Relaxed point defects in Hf2N (Pnnm)

Each is one defect in a periodic cell, named by the atoms that it adds and removes. Nearby atoms may have rearranged, and its site needn't be the most stable one. Unless it was free, the lattice is the bulk crystal's, which may come from another functional.

O in place of one N atom (Hf32N15O), relaxed in r2SCAN:
48
Lattice="-5.1851 -5.4893 6.4582 5.1851 -5.4893 6.4582 5.1851 5.4893 6.4582" pbc="T T T"
Hf 1.223 -0.978 1.631
Hf -1.382 -1.775 3.225
N 0.005 0.003 3.232
N 2.6 -2.741 4.847
Hf 1.207 -0.967 4.84
N 2.599 2.742 4.849
O -5.18 -5.486 6.46
N 0.005 -5.486 6.46
Hf 1.398 -3.711 6.46
Hf -1.382 -1.77 6.46
Hf 3.809 -1.788 6.46
N 0.005 0.003 6.46
Hf 3.797 3.696 6.46
Hf 1.212 -6.453 8.074
Hf -1.202 -4.52 8.074
Hf 3.972 -4.506 8.09
N 2.6 -2.741 8.074
Hf 1.207 -0.967 8.081
Hf 6.396 -0.958 8.074
Hf 3.985 0.964 8.073
N 2.599 2.742 8.072
Hf -1.385 -7.265 9.689
N 0.005 -5.486 9.687
Hf 1.395 -3.708 9.689
Hf 6.577 -3.708 9.683
Hf -1.382 -1.775 9.695
Hf 3.8 -1.776 9.69
N 0.005 0.003 9.688
N 5.19 0.003 9.692
Hf 6.58 1.781 9.69
N 2.597 -8.226 11.307
Hf 1.211 -6.447 11.305
Hf -1.2 -4.526 11.305
Hf 3.988 -4.516 11.298
N 2.596 -2.743 11.305
Hf 1.223 -0.978 11.289
Hf 6.398 -0.964 11.305
Hf 3.983 0.97 11.305
Hf 1.399 -9.179 12.918
N 0.005 -5.486 12.918
Hf 1.386 -3.695 12.918
Hf 6.577 -3.714 12.918
Hf 3.798 -1.773 12.918
N 2.597 -8.226 14.53
Hf 3.988 -4.516 14.538
N 2.596 -2.743 14.532
Hf 6.578 -3.708 16.154
Hf 3.972 -4.506 17.747
